Relaxed point defects in GdScO3 (Pnma)

Each is one defect in a periodic cell, named by the atoms that it adds and removes. Nearby atoms may have rearranged, and its site needn't be the most stable one. Unless it was free, the lattice is the bulk crystal's, which may come from another functional.

One Sc vacancy (Gd16O48Sc15, net moment 1 μB), relaxed in r2SCAN:
79
Lattice="0 0 10.9581 -5.7489 7.9446 5.4791 0 -15.8893 -10.9581" pbc="T T T"
Sc -2.86 -11.909 -8.208
O -1.775 -11.344 -6.524
O -0.285 -13.909 -6.204
Gd -3.355 -9.694 -5.581
Sc -0.017 -11.92 -5.517
Sc -0.001 -7.945 -5.464
O -3.857 -7.489 -4.367
O -1.139 -12.461 -3.828
O -1.061 -7.502 -3.742
O -2.584 -9.954 -3.4
Gd -5.312 -6.089 -2.944
Gd -0.334 -9.956 -2.666
Sc -2.821 -7.968 -2.707
Sc -2.859 -3.97 -2.733
O -3.15 -5.962 -2.038
O -4.625 -8.456 -1.686
O -4.585 -3.418 -1.654
O -1.693 -11.485 -1.073
O -1.737 -3.433 -1.058
O -1.72 -8.565 -1.031
O -0.388 -13.691 -0.786
O -0.313 -5.995 -0.728
Gd -3.248 -9.99 -0.094
Sc -0.013 -4.065 -0.07
Gd -3.215 -1.96 -0.107
Sc -0.014 -7.957 0.007
Sc -5.739 -7.945 -0.014
Gd -2.545 -5.934 0.129
O -5.453 -1.988 0.649
O -3.995 -7.427 1.023
O -4.043 -4.491 1.095
O -4.019 0.484 1.077
O -1.162 -4.513 1.648
O -1.096 -12.495 1.707
O -1.12 -7.403 1.654
O -1.213 0.53 1.677
O -2.537 -9.944 2.032
O -2.57 -1.977 2.065
Gd -5.371 -6.012 2.584
Gd -5.391 1.995 2.59
Sc -2.867 -7.948 2.701
Sc -2.883 -3.968 2.753
Sc -2.955 -0.043 2.77
Gd -0.356 -9.918 2.908
Gd -0.364 -1.992 2.901
O -3.159 -5.94 3.39
O -3.159 1.97 3.404
O -4.55 -8.427 3.7
O -4.626 -0.546 3.821
O -4.645 4.493 3.775
O -4.569 -3.396 3.871
O -1.751 -8.385 4.413
O -1.709 -3.421 4.396
O -1.74 -0.504 4.4
O -0.288 -5.954 4.847
Gd -3.19 -1.965 5.392
Sc -0.007 -3.967 5.522
Gd -2.545 -6.019 5.572
Sc -5.718 -3.882 5.573
Gd -2.497 2.003 5.567
O -5.42 -1.966 6.228
O -5.447 5.808 6.21
O -3.985 0.526 6.492
O -4.02 -4.553 6.568
O -4.063 3.464 6.551
O -1.169 -4.541 7.131
O -1.131 0.496 7.138
O -2.589 -1.981 7.562
Sc -2.913 0.017 8.195
Gd -5.437 1.994 8.158
Sc -2.88 3.966 8.188
Gd -0.348 -1.84 8.435
O -3.19 1.996 8.855
O -4.671 -0.445 9.249
O -4.614 4.483 9.299
O -1.888 -0.43 9.91
Gd -2.486 1.868 11.028
O -5.46 5.968 11.663
O -3.973 3.449 12.001
